Relaxed structures from a DFT study of Si on As's site at the As core of the Frank partial of vacancy type in GaAs (F-43m)

They can include metastable forms and reference structures, such as a clean host or a free molecule. Learned potentials proposed many of the starting structures, and made any amorphous part.

The defect in the dipole's cell (As307Ga308Si, net moment 1 μB), relaxed in r2SCAN:
616
Lattice="21.3215 -21.2769 -1.8854 20.0624 21.2769 1.9412 0 0 16.0337" pbc="T T T"
As 23.978 -11.879 0.047
Ga 26.301 -11.051 0.022
As 26.298 -8.59 0.029
Ga 28.543 -7.616 0.004
As 33.072 -7.447 0.027
Ga 7.859 -6.657 0.045
Ga 35.275 -6.254 0.049
As 28.512 -5.207 0.021
Ga 24.011 -4.547 0.039
As 7.899 -4.191 0.036
Ga 30.555 -3.88 0.032
Ga 10.265 -3.657 -0.033
As 35.28 -3.729 0.048
Ga 3.348 -2.966 0.031
As 24.1 -2.112 0.037
Ga 29.541 -1.699 0.035
Ga 26.363 -1.226 0.02
As 3.489 -0.482 0.044
As 37.709 -0.351 0.049
As 19.108 -18.341 0.091
Ga 21.497 -17.58 0.093
As 21.591 -15.117 0.072
Ga 23.952 -14.343 0.057
Ga 16.95 -14.1 0.077
As 17.004 -11.634 0.07
Ga 19.351 -10.948 0.064
Ga 12.432 -10.409 0.078
As 19.381 -8.497 0.062
As 12.446 -7.955 0.09
Ga 21.704 -7.756 0.051
Ga 14.814 -7.395 0.06
As 21.709 -5.309 0.052
As 14.846 -4.963 0.062
Ga 17.191 -4.332 0.067
Ga 37.638 -2.847 0.054
As 17.245 -1.911 0.088
Ga 19.56 -1.172 0.067
Ga 12.632 -0.692 0.1
Ga 10.902 3.537 0.508
As 12.632 1.646 0.912
Ga 9.541 7.495 1.742
As 9.563 9.988 1.838
As 7.401 6.135 1.915
As 14.11 7.667 1.907
As 16.315 11.036 1.945
Ga 11.688 11.338 1.905
Ga 27.493 -14.315 2.013
As 27.494 -11.808 2.026
Ga 29.714 -10.651 1.986
As 29.774 -8.178 2.016
Ga 25.157 -7.773 2.036
Ga 31.895 -6.782 2.034
As 25.152 -5.32 2.04
Ga 27.41 -4.388 2.024
As 31.89 -4.27 2.036
As 4.49 -3.854 2.035
Ga 6.875 -3.203 2.049
Ga 34.055 -2.93 2.045
As 27.723 -1.956 2.029
Ga 22.993 -1.25 2.047
As 34.065 -0.302 2.04
Ga 4.796 0.301 2.027
Ga 31.872 0.993 2.029
As 22.985 1.177 2.044
Ga 25.293 1.951 2.031
As 4.972 2.8 2.012
Ga 7.392 3.549 2.032
As 32.157 3.476 2.021
Ga 34.542 4.032 2.023
As 25.298 4.358 2.022
As 18.522 4.532 2.041
Ga 27.645 4.923 2.019
Ga 20.816 5.303 2.023
As 34.655 6.518 2.013
As 27.727 7.356 2.004
As 20.849 7.742 1.994
Ga 30.105 7.859 2.007
Ga 23.162 8.475 1.997
Ga 16.339 8.593 1.966
As 30.126 10.315 1.999
As 23.187 10.918 1.982
Ga 25.527 11.594 1.989
Ga 18.617 11.87 1.963
As 25.558 14.04 1.978
As 18.638 14.326 1.953
Ga 20.976 15.103 1.965
As 21.041 17.562 1.958
As 22.682 -18.409 2.103
Ga 17.94 -17.488 2.094
As 25.138 -15.154 2.059
As 18.068 -15.009 2.081
Ga 20.431 -14.277 2.077
As 20.485 -11.813 2.067
As 13.55 -11.338 2.072
Ga 22.823 -11.048 2.054
Ga 15.902 -10.717 2.075
As 22.845 -8.589 2.052
As 15.924 -8.265 2.076
As 8.957 -7.576 2.057
Ga 18.271 -7.622 2.068
Ga 11.307 -6.975 2.066
As 18.294 -5.184 2.073
As 11.318 -4.491 2.073
Ga 20.609 -4.454 2.059
Ga 13.725 -4.129 2.067
As 20.685 -2.017 2.062
As 13.703 -1.73 2.077
Ga 16.081 -1.075 2.072
As 7.137 -0.706 2.053
Ga 38.949 0.457 2.052
As 16.243 1.319 2.082
Ga 18.516 2.104 2.055
Ga 13.874 5.269 2.131
Si 11.538 4.78 2.561
As 12.713 1.538 3.403
As 10.858 6.858 3.662
Ga 12.893 8.274 3.881
As 12.893 10.711 3.917
Ga 15.129 11.774 3.946
As 15.148 14.253 3.94
As 17.501 17.6 3.947
As 19.966 20.876 3.95
Ga 26.293 -11.054 4.034
As 26.292 -8.591 4.039
As 12.45 -7.94 4.047
Ga 28.525 -7.594 4.014
As 33.076 -7.465 4.037
As 28.503 -5.192 4.029
Ga 24.014 -4.55 4.047
Ga 30.553 -3.878 4.036
As 35.279 -3.733 4.046
Ga 3.346 -2.968 4.032
Ga 29.538 -1.698 4.015
Ga 26.364 -1.232 4.044
As 3.491 -0.484 4.008
Ga 1.156 0.395 3.999
As 30.532 0.498 4.038
Ga 35.358 0.518 4.036
As 26.393 1.149 4.045
Ga 21.852 2.019 4.046
Ga 15.041 2.147 4.011
As 35.619 3.05 4.032
Ga 3.754 3.646 3.995
As 28.734 4.115 4.043
As 21.908 4.452 4.035
Ga 31.123 4.477 4.038
Ga 24.216 5.189 4.041
Ga 17.418 5.355 4.049
As 31.214 6.934 4.017
Ga 33.578 7.479 4.02
As 24.274 7.618 4.001
As 17.445 7.786 3.986
Ga 26.614 8.27 3.987
Ga 19.739 8.587 3.999
As 26.643 10.703 3.987
As 19.75 11.034 3.973
Ga 29.017 11.242 4.001
Ga 22.075 11.791 3.983
As 22.115 14.246 3.972
Ga 24.467 14.954 3.985
Ga 17.465 15.13 3.954
Ga 19.868 18.399 3.957
As 19.11 -18.341 4.102
Ga 21.498 -17.582 4.107
As 21.592 -15.119 4.083
Ga 23.954 -14.347 4.069
Ga 16.95 -14.105 4.084
As 23.973 -11.881 4.059
As 17.005 -11.639 4.077
Ga 19.353 -10.95 4.073
Ga 12.439 -10.395 4.061
As 19.382 -8.498 4.071
Ga 21.707 -7.757 4.059
Ga 14.813 -7.368 4.086
Ga 7.859 -6.649 4.064
Ga 35.275 -6.261 4.053
As 21.711 -5.311 4.061
As 14.834 -4.928 4.098
Ga 17.185 -4.319 4.075
As 7.898 -4.179 4.073
Ga 37.636 -2.848 4.061
As 24.099 -2.114 4.053
As 17.236 -1.898 4.066
Ga 19.553 -1.162 4.054
Ga 12.695 -0.779 4.116
As 37.708 -0.351 4.054
As 19.548 1.268 4.088
As 8.551 2.591 4.071
As 15.152 4.537 4.062
Ga 10.263 -3.645 4.179
Ga 8.23 0.102 4.155
Ga 11.007 3.209 4.244
As 10.344 -1.223 4.811
Ga 28.609 1.824 4.799
Ga 9.572 7.335 5.755
As 9.601 9.879 5.831
Ga 29.721 -10.66 5.947
As 7.361 6.14 5.898
As 13.988 7.516 5.925
Ga 11.687 11.313 5.916
Ga 27.507 -14.317 6.044
As 27.498 -11.81 6.034
As 29.777 -8.184 6
Ga 25.158 -7.772 6.048
Ga 31.893 -6.776 6.031
Ga 27.412 -4.384 6.039
As 31.888 -4.262 6.041
As 4.465 -3.856 6.044
As 27.742 -1.954 6.041
As 34.125 -0.332 6.048
Ga 4.66 0.333 6.034
Ga 31.932 0.873 6.038
As 22.934 1.168 6.049
Ga 25.215 1.911 6.038
As 4.945 2.815 6.006
As 32.154 3.412 6.029
Ga 7.364 3.593 6.022
Ga 34.528 4.022 6.034
As 25.336 4.34 6.028
Ga 27.668 5.058 6.025
Ga 20.805 5.293 6.042
As 34.654 6.51 6.027
As 27.714 7.454 6.011
As 20.863 7.734 5.997
Ga 30.109 7.879 6.015
Ga 16.244 8.513 5.974
Ga 23.173 8.479 6.003
As 30.135 10.332 6.008
As 23.191 10.919 5.989
As 16.281 10.978 5.956
Ga 25.535 11.579 5.997
Ga 18.59 11.841 5.972
As 25.562 14.031 5.991
As 18.625 14.305 5.961
Ga 20.966 15.092 5.972
As 21.037 17.555 5.963
As 22.692 -18.406 6.118
Ga 17.939 -17.487 6.103
As 25.147 -15.151 6.077
As 18.068 -15.007 6.091
Ga 20.431 -14.277 6.087
As 20.485 -11.812 6.077
As 13.541 -11.316 6.078
Ga 22.823 -11.047 6.065
Ga 15.901 -10.726 6.08
As 22.846 -8.588 6.063
As 15.924 -8.279 6.079
As 8.976 -7.58 6.064
Ga 18.268 -7.622 6.075
Ga 11.359 -7.093 6.078
As 25.154 -5.319 6.051
As 18.286 -5.185 6.078
As 11.408 -4.663 6.085
Ga 20.601 -4.457 6.065
Ga 13.737 -3.994 6.1
Ga 6.83 -3.175 6.07
Ga 34.07 -2.946 6.051
As 20.651 -2.021 6.068
As 13.842 -1.543 6.136
Ga 22.966 -1.26 6.054
Ga 16.194 -1.018 6.085
As 6.916 -0.647 6.093
Ga 38.958 0.455 6.06
As 16.039 1.385 6.125
Ga 18.377 2.118 6.077
As 18.504 4.542 6.069
Ga 13.902 5.06 6.079
As 12.109 3.395 6.41
As 10.377 -1.184 7.34
Ga 28.609 1.827 7.272
As 10.71 6.867 7.822
Ga 12.839 8.205 7.923
As 12.877 10.668 7.926
As 15.142 14.247 7.947
Ga 26.301 -11.052 8.047
As 26.298 -8.591 8.049
Ga 28.541 -7.613 8.019
As 33.071 -7.445 8.041
As 28.512 -5.205 8.036
Ga 30.554 -3.877 8.045
Ga 10.276 -3.614 7.985
Ga 3.351 -2.958 8.049
Ga 29.539 -1.697 8.05
Ga 26.361 -1.227 8.035
Ga 8.328 0.208 7.966
Ga 1.159 0.398 8.037
As 30.531 0.501 8.037
As 26.393 1.153 8.031
As 8.581 2.82 8.049
As 35.62 3.047 8.039
Ga 3.769 3.65 8.011
As 28.734 4.121 8.012
As 21.913 4.451 8.044
Ga 31.124 4.479 8.017
Ga 24.22 5.189 8.017
As 31.214 6.936 8.018
Ga 33.575 7.494 8.024
As 24.275 7.618 8.011
As 17.451 7.787 7.975
Ga 26.614 8.269 8.032
Ga 19.746 8.586 7.988
As 26.642 10.702 8.012
As 19.752 11.033 7.977
Ga 29.014 11.241 8.011
Ga 15.112 11.76 7.95
Ga 22.076 11.791 7.988
As 22.111 14.245 7.98
Ga 24.46 14.952 7.988
Ga 17.462 15.129 7.961
As 17.502 17.601 7.954
Ga 19.875 18.402 7.965
As 19.99 20.88 7.959
As 19.11 -18.34 8.11
Ga 21.499 -17.578 8.116
As 21.595 -15.116 8.093
Ga 23.957 -14.342 8.083
Ga 16.951 -14.099 8.094
As 23.979 -11.878 8.068
As 17.006 -11.633 8.087
Ga 19.353 -10.947 8.081
Ga 12.433 -10.404 8.094
As 19.382 -8.495 8.078
As 12.448 -7.948 8.106
Ga 21.706 -7.755 8.067
Ga 14.812 -7.378 8.077
Ga 7.867 -6.644 8.061
Ga 35.275 -6.255 8.062
As 21.708 -5.308 8.068
As 14.839 -4.941 8.08
Ga 24.011 -4.547 8.055
Ga 17.186 -4.315 8.084
As 7.915 -4.175 8.052
As 35.279 -3.729 8.063
Ga 37.637 -2.847 8.07
As 24.097 -2.112 8.054
As 17.231 -1.894 8.109
Ga 19.549 -1.165 8.086
Ga 12.686 -0.556 8.107
As 3.494 -0.474 8.064
As 37.709 -0.351 8.066
Ga 35.359 0.517 8.06
As 19.553 1.265 8.054
Ga 21.855 2.017 8.055
As 15.117 4.535 8.128
Ga 17.392 5.359 8.082
Ga 14.945 2.136 8.236
Ga 10.719 4.368 8.155
As 12.579 1.787 8.875
Ga 9.488 7.578 9.787
As 14.103 7.669 9.931
As 9.537 10.037 9.883
Ga 11.689 11.343 9.918
Ga 29.698 -10.619 10.029
As 29.766 -8.154 10.041
Ga 31.894 -6.772 10.048
Ga 27.41 -4.386 10.04
As 27.724 -1.954 10.044
As 7.173 -0.657 10.044
Ga 4.813 0.316 10.042
Ga 31.873 0.994 10.045
Ga 25.291 1.951 10.047
As 4.973 2.816 10.032
As 32.157 3.476 10.037
Ga 7.38 3.608 10.041
Ga 34.542 4.032 10.04
As 25.299 4.358 10.039
Ga 27.645 4.924 10.036
Ga 20.815 5.305 10.048
As 7.376 6.182 9.955
As 34.656 6.519 10.029
As 27.728 7.357 10.021
As 20.853 7.743 10.003
Ga 30.107 7.86 10.024
Ga 23.167 8.479 10.01
Ga 16.347 8.593 9.974
As 30.129 10.317 10.016
As 23.192 10.922 9.996
As 16.312 11.034 9.961
Ga 25.531 11.601 10.004
Ga 18.617 11.87 9.978
As 25.565 14.049 9.994
As 18.639 14.325 9.969
Ga 20.978 15.105 9.982
As 21.043 17.565 9.975
As 22.69 -18.406 10.124
Ga 17.94 -17.488 10.112
As 25.143 -15.151 10.092
As 18.068 -15.009 10.098
Ga 20.431 -14.277 10.096
Ga 27.497 -14.307 10.07
As 20.485 -11.813 10.085
As 27.491 -11.799 10.06
As 13.551 -11.337 10.086
Ga 22.823 -11.047 10.073
Ga 15.902 -10.713 10.089
As 22.845 -8.588 10.069
As 15.923 -8.26 10.089
Ga 25.157 -7.772 10.055
As 8.962 -7.574 10.071
Ga 18.27 -7.617 10.083
Ga 11.31 -6.965 10.08
As 25.153 -5.319 10.056
As 18.291 -5.179 10.087
As 11.322 -4.48 10.085
Ga 20.607 -4.452 10.075
As 31.888 -4.262 10.051
Ga 13.725 -4.087 10.085
As 4.504 -3.838 10.05
Ga 6.892 -3.171 10.052
Ga 34.055 -2.928 10.06
As 20.68 -2.014 10.078
As 13.683 -1.685 10.098
Ga 22.99 -1.25 10.063
Ga 16.067 -1.06 10.104
As 34.065 -0.301 10.056
Ga 38.95 0.458 10.068
As 22.982 1.178 10.06
As 16.237 1.333 10.12
Ga 18.509 2.103 10.081
As 18.521 4.532 10.074
Ga 13.982 5.279 10.145
As 11.564 4.764 10.554
As 12.726 1.531 11.489
As 10.863 6.912 11.67
Ga 12.92 8.302 11.915
As 12.896 10.733 11.931
Ga 28.52 -7.583 12.04
As 33.075 -7.447 12.05
Ga 3.352 -2.961 12.045
Ga 29.539 -1.696 12.033
As 3.496 -0.478 12.017
Ga 1.16 0.399 12.013
As 35.619 3.05 12.049
Ga 3.766 3.648 12.025
As 31.214 6.935 12.034
Ga 33.579 7.48 12.036
As 24.275 7.62 12.016
As 17.456 7.791 11.995
Ga 26.614 8.272 12.003
Ga 19.75 8.589 12.007
As 26.645 10.706 12.002
As 19.756 11.038 11.988
Ga 29.019 11.244 12.016
Ga 15.137 11.786 11.962
Ga 22.081 11.797 11.997
As 15.151 14.262 11.954
As 22.123 14.254 11.988
Ga 24.476 14.965 12
Ga 17.469 15.136 11.97
As 17.502 17.604 11.963
Ga 19.87 18.402 11.974
As 19.966 20.879 11.967
As 19.11 -18.341 12.119
Ga 21.499 -17.583 12.125
As 21.59 -15.12 12.103
Ga 23.95 -14.346 12.094
Ga 16.948 -14.105 12.099
As 23.97 -11.881 12.08
As 17.004 -11.639 12.091
Ga 26.288 -11.049 12.062
Ga 19.351 -10.949 12.089
Ga 12.439 -10.396 12.075
As 26.29 -8.587 12.061
As 19.382 -8.498 12.085
As 12.45 -7.941 12.059
Ga 21.706 -7.756 12.075
Ga 14.812 -7.366 12.099
Ga 7.858 -6.652 12.074
Ga 35.277 -6.251 12.068
As 21.711 -5.31 12.076
As 28.499 -5.184 12.051
As 14.833 -4.926 12.107
Ga 24.014 -4.548 12.063
Ga 17.184 -4.319 12.094
As 7.896 -4.182 12.076
Ga 30.553 -3.877 12.054
As 35.28 -3.726 12.062
Ga 37.638 -2.844 12.077
As 24.101 -2.114 12.067
As 17.233 -1.898 12.087
Ga 19.55 -1.163 12.074
Ga 26.366 -1.231 12.06
As 37.708 -0.349 12.07
As 30.533 0.5 12.055
Ga 35.358 0.519 12.053
As 26.395 1.15 12.061
As 19.552 1.267 12.107
Ga 21.855 2.019 12.066
Ga 15.028 2.134 12.062
As 8.568 2.601 12.067
As 28.735 4.116 12.059
As 15.123 4.528 12.134
As 21.911 4.452 12.055
Ga 31.124 4.478 12.054
Ga 24.219 5.191 12.059
Ga 17.403 5.358 12.076
Ga 10.261 -3.659 12.191
Ga 12.684 -0.771 12.174
Ga 8.243 0.102 12.172
Ga 11.029 3.142 12.323
As 10.336 -1.243 12.84
Ga 28.61 1.826 12.815
Ga 9.626 7.335 13.833
As 9.611 9.894 13.846
As 7.406 6.127 13.937
As 14.063 7.621 13.949
Ga 11.686 11.335 13.93
As 27.505 -11.818 14.05
Ga 29.727 -10.662 13.967
As 29.777 -8.184 14.019
Ga 4.656 0.329 14.05
As 4.978 2.81 14.028
As 32.154 3.412 14.046
Ga 7.422 3.572 14.049
As 25.34 4.34 14.045
Ga 27.67 5.059 14.041
As 34.653 6.511 14.043
As 27.713 7.455 14.028
As 20.861 7.736 14.013
Ga 30.109 7.88 14.032
Ga 23.173 8.478 14.019
Ga 16.307 8.567 13.99
As 30.135 10.332 14.024
As 23.19 10.919 14.005
As 16.306 11.018 13.973
Ga 25.534 11.578 14.012
Ga 18.611 11.862 13.987
As 25.561 14.03 14.006
As 18.636 14.321 13.977
Ga 20.975 15.101 13.987
As 21.043 17.562 13.978
As 22.697 -18.408 14.132
Ga 17.937 -17.487 14.119
As 25.153 -15.156 14.092
As 18.064 -15.008 14.107
Ga 20.426 -14.276 14.103
Ga 27.519 -14.331 14.063
As 20.482 -11.812 14.094
As 13.539 -11.317 14.094
Ga 22.819 -11.045 14.083
Ga 15.9 -10.728 14.095
As 22.844 -8.586 14.079
As 15.924 -8.282 14.091
Ga 25.155 -7.767 14.066
As 8.971 -7.584 14.079
Ga 18.269 -7.627 14.091
Ga 11.357 -7.107 14.092
Ga 31.893 -6.775 14.051
As 25.153 -5.315 14.068
As 18.289 -5.191 14.092
As 11.406 -4.681 14.097
Ga 20.604 -4.46 14.081
Ga 27.411 -4.38 14.06
As 31.888 -4.261 14.06
Ga 13.739 -4.022 14.119
As 4.456 -3.867 14.058
Ga 6.821 -3.202 14.074
Ga 34.07 -2.945 14.069
As 20.657 -2.025 14.082
As 27.743 -1.951 14.06
Ga 22.97 -1.261 14.07
Ga 16.193 -1.033 14.114
As 6.895 -0.685 14.08
As 34.126 -0.332 14.065
Ga 38.958 0.455 14.076
Ga 31.933 0.873 14.056
As 22.94 1.166 14.066
Ga 25.22 1.912 14.055
Ga 18.39 2.118 14.099
Ga 34.527 4.023 14.051
As 18.499 4.542 14.087
Ga 13.917 5.198 14.137
Ga 20.804 5.295 14.058
As 13.842 -1.574 14.165
As 16.053 1.372 14.152
As 11.593 4.414 14.364
Ga 28.611 1.827 15.289
As 10.327 -1.231 15.364
As 10.891 6.863 15.82
Ga 12.883 8.303 15.937
As 12.901 10.739 15.939
Ga 8.238 0.113 15.996
As 26.396 1.154 16.049
Ga 3.779 3.643 16.024
As 28.735 4.122 16.029
Ga 31.124 4.478 16.035
Ga 24.223 5.189 16.031
As 31.213 6.936 16.035
Ga 33.574 7.494 16.041
As 24.271 7.618 16.029
As 17.456 7.79 16.001
Ga 26.611 8.267 16.049
Ga 19.748 8.583 16.01
As 26.639 10.699 16.029
As 19.752 11.032 15.996
Ga 29.011 11.239 16.027
Ga 15.136 11.795 15.969
Ga 22.074 11.787 16.006
As 22.107 14.241 15.996
As 15.153 14.271 15.964
Ga 24.455 14.944 16.004
Ga 17.472 15.142 15.978
As 17.507 17.61 15.971
Ga 19.879 18.407 15.981
As 19.993 20.883 15.973
Ga 1.157 0.397 16.053
As 30.531 0.5 16.054
Ga 35.359 0.517 16.078
As 19.565 1.259 16.07
Ga 21.863 2.017 16.072
As 8.555 2.624 16.086
As 35.618 3.047 16.055
As 21.917 4.45 16.056
Ga 17.372 5.358 16.091
Ga 14.982 2.166 16.237
As 15.078 4.557 16.161
